Relaxed structures from a DFT study of these cases:
- butanethiol adsorbed on aminated monoclinic HfO2(001), with 3.8 bridging NH2 and 3.8 bridging OH per nm²
- the reaction BuSH → SBu* + H* (by S-H scission; BuSH = butanethiol) on aminated monoclinic HfO2(001), with 3.8 bridging NH2 and 3.8 bridging OH per nm²
- the reaction NH2* + BuSH → SBu* + NH3 (BuSH = butanethiol) on aminated monoclinic HfO2(001), with 3.8 bridging NH2 and 3.8 bridging OH per nm²

They can include metastable forms and reference structures, such as a clean host or a free molecule. Learned potentials proposed many of the starting structures, and made any amorphous part.

A slab (C4H34Hf32N8O64S), relaxed in r2SCAN+rVV10 with the first 40 atoms held:
143
Lattice="10.179 0 0 0 10.3684 0 0 0 32.5" pbc="T T F"
H 4.284 1.05 6.001
H 9.374 1.047 6
H 4.287 6.232 6
H 9.374 6.232 6.001
H 3.098 2.048 6.49
H 8.188 2.046 6.488
H 3.101 7.232 6.486
H 8.187 7.23 6.488
N 3.767 1.36 6.815
N 8.857 1.359 6.814
N 3.769 6.544 6.813
N 8.856 6.543 6.814
O 4.429 3.962 7.258
O 9.518 3.962 7.258
O 4.428 9.146 7.258
O 9.518 9.146 7.258
H 0.518 0.019 7.366
H 5.608 0.019 7.366
H 0.519 5.203 7.366
H 5.607 5.203 7.37
O 1.145 0.739 7.639
O 6.234 0.739 7.64
O 1.146 5.924 7.638
O 6.234 5.924 7.642
Hf 2.993 4.974 8.156
Hf 8.082 4.974 8.157
Hf 2.992 10.158 8.157
Hf 8.082 10.158 8.157
Hf 5.071 2.412 8.382
Hf 10.161 2.412 8.382
Hf 5.071 7.597 8.382
Hf 10.16 7.596 8.382
O 1.775 3.385 8.637
O 6.864 3.384 8.637
O 1.775 8.568 8.637
O 6.864 8.569 8.637
O 3.574 1.24 9.471
O 8.664 1.239 9.47
O 3.574 6.424 9.47
O 8.663 6.423 9.471
O 4.036 3.896 9.779
O 9.13 3.899 9.777
O 4.038 9.08 9.77
O 9.128 9.079 9.77
O 0.782 1.693 10.327
O 5.876 1.687 10.315
O 0.781 6.874 10.334
O 5.874 6.869 10.322
Hf 2.46 2.783 10.664
Hf 7.553 2.778 10.652
Hf 2.466 7.959 10.656
Hf 7.554 7.956 10.654
Hf 4.693 0.229 11.103
Hf 9.789 0.219 11.1
Hf 4.696 5.408 11.11
Hf 9.798 5.402 11.122
O 1.327 4.304 11.384
O 6.405 4.296 11.372
O 1.321 9.483 11.361
O 6.402 9.478 11.361
O 3.122 1.336 12.048
O 8.222 1.333 12.034
O 3.125 6.517 12.058
O 8.218 6.517 12.063
O 3.628 3.85 12.35
O 8.712 3.839 12.331
O 3.624 9.022 12.323
O 8.706 9.021 12.322
O 0.34 0.861 13.003
O 5.439 0.895 12.98
O 0.337 6.043 13.04
O 5.444 6.073 12.994
Hf 7.145 10.15 13.242
Hf 7.136 4.948 13.268
Hf 2.08 4.955 13.31
Hf 2.057 10.129 13.26
Hf 4.282 2.402 13.735
Hf 9.399 2.399 13.705
Hf 4.273 7.571 13.72
Hf 9.357 7.576 13.721
O 0.917 3.455 14.021
O 5.984 3.473 14.038
O 0.865 8.654 14.023
O 5.958 8.69 14.045
O 2.698 1.276 14.609
O 7.817 1.273 14.589
O 2.716 6.479 14.642
O 7.762 6.451 14.66
O 8.295 3.924 14.89
O 3.171 9.121 14.88
O 8.258 9.13 14.883
O 3.209 3.959 14.961
O 5 1.72 15.68
O 10.06 1.819 15.741
O 4.991 6.984 15.71
O 9.991 7.014 15.743
Hf 6.729 8.01 15.938
Hf 6.771 2.722 15.955
Hf 1.7 2.758 15.983
Hf 1.64 7.943 15.967
Hf 3.735 0.188 16.218
Hf 8.85 0.22 16.207
Hf 8.87 5.341 16.2
Hf 3.745 5.455 16.391
O 0.501 4.453 16.625
O 5.537 4.237 16.66
O 0.515 9.645 16.695
O 5.612 9.638 16.701
H 1.13 5.211 16.899
H 1.146 10.355 16.99
H 6.231 10.36 16.992
O 2.329 1.215 17.139
O 7.42 1.221 17.133
O 2.117 6.365 17.105
O 7.469 6.452 17.207
H 5.748 4.627 17.533
N 2.97 8.953 17.522
N 8.063 9.014 17.528
N 2.875 3.813 17.609
N 8.067 3.839 17.571
H 8.748 8.334 17.833
H 8.733 3.14 17.883
H 3.644 8.267 17.868
H 3.523 3.128 17.981
H 6.956 6.296 18.033
H 2.451 9.257 18.338
H 2.3 4.117 18.387
H 7.542 4.102 18.398
H 7.554 9.31 18.354
S 4.946 6.297 18.722
H 2.199 6.561 19.451
H 3.803 4.619 20.003
H 0.552 4.77 20.033
C 4.016 5.677 20.166
C 2.734 6.466 20.401
H 1.84 3.769 20.712
H 3.007 7.481 20.71
C 1.125 4.562 20.943
H 4.673 5.747 21.036
C 1.815 5.827 21.444
H 0.432 4.163 21.686
H 1.052 6.556 21.733
H 2.383 5.604 22.354

A slab (C4H31Hf32N7O64S), relaxed in r2SCAN+rVV10 with the first 40 atoms held:
139
Lattice="10.179 0 0 0 10.3684 0 0 0 32.5" pbc="T T F"
H 9.373 1.047 6
H 4.284 1.05 6.001
H 4.287 6.232 6
H 9.374 6.232 6.001
H 3.098 2.048 6.49
H 8.188 2.046 6.488
H 3.101 7.231 6.486
H 8.187 7.23 6.488
N 3.767 1.36 6.815
N 8.857 1.359 6.814
N 3.769 6.543 6.813
N 8.856 6.543 6.815
O 4.429 3.962 7.258
O 9.518 3.962 7.258
O 4.428 9.146 7.258
O 9.518 9.146 7.258
H 0.518 0.019 7.366
H 5.608 0.019 7.366
H 0.519 5.203 7.366
H 5.607 5.203 7.37
O 1.145 0.739 7.639
O 6.234 0.739 7.64
O 1.146 5.925 7.638
O 6.234 5.923 7.642
Hf 2.993 4.974 8.156
Hf 8.082 4.974 8.157
Hf 2.992 10.159 8.157
Hf 8.082 10.158 8.157
Hf 5.071 2.413 8.383
Hf 10.161 2.412 8.382
Hf 5.071 7.597 8.383
Hf 10.16 7.596 8.383
O 1.775 3.385 8.637
O 6.864 3.384 8.637
O 1.775 8.568 8.637
O 6.864 8.569 8.637
O 3.574 1.24 9.471
O 8.664 1.239 9.47
O 3.574 6.424 9.47
O 8.663 6.423 9.471
O 4.039 3.897 9.772
O 9.129 3.897 9.772
O 4.04 9.082 9.773
O 9.125 9.081 9.783
O 0.781 1.691 10.33
O 5.872 1.691 10.329
O 0.782 6.876 10.327
O 5.87 6.878 10.329
Hf 2.465 2.775 10.656
Hf 7.554 2.776 10.655
Hf 2.464 7.962 10.655
Hf 7.55 7.962 10.663
Hf 4.703 0.221 11.11
Hf 9.786 0.225 11.114
Hf 4.699 5.405 11.108
Hf 9.786 5.41 11.107
O 1.321 4.303 11.364
O 6.414 4.304 11.363
O 1.321 9.487 11.365
O 6.416 9.486 11.377
O 3.134 1.334 12.045
O 8.218 1.336 12.045
O 3.129 6.519 12.044
O 8.219 6.522 12.047
O 3.624 3.841 12.327
O 8.716 3.842 12.326
O 3.627 9.024 12.325
O 8.714 9.033 12.363
O 0.342 0.868 13.017
O 5.431 0.861 13.02
O 5.43 6.049 13.011
O 0.336 6.052 13.012
Hf 2.053 4.946 13.265
Hf 7.151 4.954 13.266
Hf 2.058 10.132 13.267
Hf 7.148 10.134 13.292
Hf 4.289 2.399 13.715
Hf 9.376 2.407 13.712
Hf 4.285 7.583 13.708
Hf 9.382 7.583 13.733
O 0.902 3.455 14.023
O 5.988 3.464 14.018
O 0.906 8.637 14.016
O 5.994 8.633 14.032
O 2.713 1.271 14.608
O 7.819 1.28 14.603
O 2.711 6.457 14.606
O 7.798 6.468 14.611
O 3.19 3.935 14.897
O 8.285 3.951 14.898
O 3.202 9.12 14.894
O 8.265 9.126 14.986
O 4.961 1.817 15.738
O 4.953 6.999 15.737
O 10.062 6.995 15.737
O 10.048 1.83 15.76
Hf 1.691 2.751 15.979
Hf 6.766 2.765 15.972
Hf 1.691 7.935 15.973
Hf 6.741 7.918 15.993
Hf 3.77 0.206 16.221
Hf 3.747 5.387 16.225
Hf 8.836 5.407 16.237
Hf 8.876 0.241 16.257
O 0.576 9.67 16.601
O 0.531 4.441 16.658
O 5.6 4.445 16.683
O 5.648 9.631 16.685
H 1.193 0.01 16.936
H 1.145 5.157 16.967
H 6.225 5.169 16.968
H 6.253 10.357 17.009
O 2.333 1.218 17.132
O 7.377 1.23 17.101
O 2.316 6.405 17.138
O 7.337 6.381 17.108
N 2.978 3.816 17.556
N 8.066 3.821 17.551
N 2.997 9.001 17.554
H 3.644 3.126 17.882
H 8.726 3.125 17.877
H 3.66 8.312 17.889
S 8.148 9.084 18.236
H 9.713 6.236 18.253
H 2.457 4.123 18.369
H 7.54 4.118 18.365
H 2.495 9.335 18.369
H 0.288 8.51 18.547
C 9.545 8.219 19.051
C 9.493 6.713 19.217
H 0.431 4.202 19.365
H 8.496 6.381 19.516
H 1.365 6.521 19.807
H 9.567 8.671 20.046
C 0.383 6.21 20.181
C 0.344 4.694 20.337
H 9.578 4.369 20.779
H 1.152 4.334 20.976
H 0.246 6.69 21.155

A slab (C4H31Hf32N7O64S), relaxed in r2SCAN+rVV10 with the first 40 atoms held:
139
Lattice="10.179 0 0 0 10.3684 0 0 0 32.5" pbc="T T F"
H 4.284 1.05 6.001
H 9.374 1.047 6
H 4.287 6.232 6
H 9.374 6.232 6.001
H 3.098 2.048 6.49
H 8.188 2.046 6.488
H 3.101 7.232 6.486
H 8.187 7.23 6.488
N 3.767 1.36 6.815
N 8.857 1.359 6.814
N 3.769 6.544 6.813
N 8.856 6.543 6.814
O 4.429 3.962 7.258
O 9.518 3.962 7.258
O 4.428 9.146 7.258
O 9.518 9.146 7.258
H 0.518 0.019 7.366
H 5.608 0.019 7.366
H 0.519 5.203 7.366
H 5.607 5.203 7.37
O 1.145 0.739 7.639
O 6.234 0.739 7.64
O 1.146 5.924 7.638
O 6.234 5.924 7.642
Hf 2.993 4.974 8.156
Hf 8.082 4.974 8.157
Hf 2.992 10.158 8.157
Hf 8.082 10.158 8.157
Hf 5.071 2.412 8.382
Hf 10.161 2.412 8.382
Hf 5.071 7.597 8.382
Hf 10.16 7.596 8.382
O 1.775 3.385 8.637
O 6.864 3.384 8.637
O 1.775 8.568 8.637
O 6.864 8.569 8.637
O 3.574 1.24 9.471
O 8.664 1.239 9.47
O 3.574 6.424 9.47
O 8.663 6.423 9.471
O 4.038 3.897 9.773
O 9.129 3.896 9.772
O 4.04 9.083 9.774
O 9.125 9.08 9.784
O 0.782 1.687 10.327
O 5.872 1.691 10.329
O 0.785 6.872 10.322
O 5.87 6.878 10.329
Hf 2.464 2.774 10.656
Hf 7.554 2.776 10.656
Hf 2.463 7.961 10.654
Hf 7.549 7.962 10.663
Hf 4.703 0.222 11.111
Hf 9.785 0.225 11.114
Hf 4.698 5.406 11.107
Hf 9.787 5.409 11.105
O 1.318 4.296 11.369
O 6.412 4.302 11.364
O 1.318 9.483 11.369
O 6.414 9.486 11.378
O 3.134 1.334 12.046
O 8.217 1.336 12.047
O 3.129 6.518 12.043
O 8.219 6.521 12.045
O 3.623 3.841 12.33
O 8.715 3.842 12.328
O 3.626 9.024 12.327
O 8.712 9.034 12.364
O 0.347 0.877 13.012
O 5.43 0.862 13.023
O 5.428 6.049 13.011
O 0.343 6.06 13.001
Hf 2.054 4.947 13.267
Hf 7.147 4.952 13.265
Hf 2.057 10.133 13.267
Hf 7.146 10.132 13.293
Hf 4.287 2.4 13.719
Hf 9.375 2.404 13.714
Hf 4.288 7.584 13.709
Hf 9.382 7.579 13.729
O 0.889 3.473 14.041
O 5.985 3.464 14.025
O 5.998 8.629 14.03
O 0.896 8.654 14.029
O 2.707 1.275 14.611
O 7.818 1.276 14.608
O 2.717 6.459 14.605
O 7.798 6.462 14.607
O 3.186 3.936 14.9
O 8.28 3.941 14.898
O 3.199 9.12 14.895
O 8.269 9.12 14.991
O 4.955 1.826 15.747
O 4.962 6.995 15.745
O 10.079 6.968 15.706
O 10.05 1.823 15.763
Hf 1.686 2.757 15.991
Hf 6.765 2.76 15.979
Hf 1.693 7.937 15.976
Hf 6.743 7.924 16
Hf 3.756 0.213 16.222
Hf 3.75 5.388 16.226
Hf 8.849 5.391 16.221
Hf 8.875 0.235 16.261
O 0.557 9.641 16.65
O 0.528 4.445 16.7
O 5.611 4.452 16.691
O 5.63 9.643 16.654
H 1.148 5.166 16.993
H 6.235 5.169 16.982
H 1.172 10.351 16.98
H 6.236 10.358 16.993
O 2.32 1.222 17.138
O 7.382 1.228 17.11
O 2.319 6.403 17.134
O 7.396 6.399 17.115
N 2.984 3.819 17.56
N 8.07 3.824 17.557
N 2.998 9.002 17.552
H 3.649 3.128 17.889
H 8.729 3.131 17.894
H 3.668 8.317 17.881
H 9.729 7.322 17.96
S 8.09 9.08 18.217
H 2.462 4.129 18.372
H 7.541 4.13 18.366
H 2.481 9.31 18.368
C 9.352 7.904 18.803
H 0.014 8.496 19.173
H 10.102 5.34 19.338
H 7.9 6.515 19.534
C 8.824 6.98 19.888
C 9.841 5.901 20.245
H 0.592 6.37 20.586
H 8.567 7.566 20.776
H 8.424 4.422 20.956
C 9.324 4.937 21.304
H 10.065 4.176 21.554
H 9.064 5.466 22.223
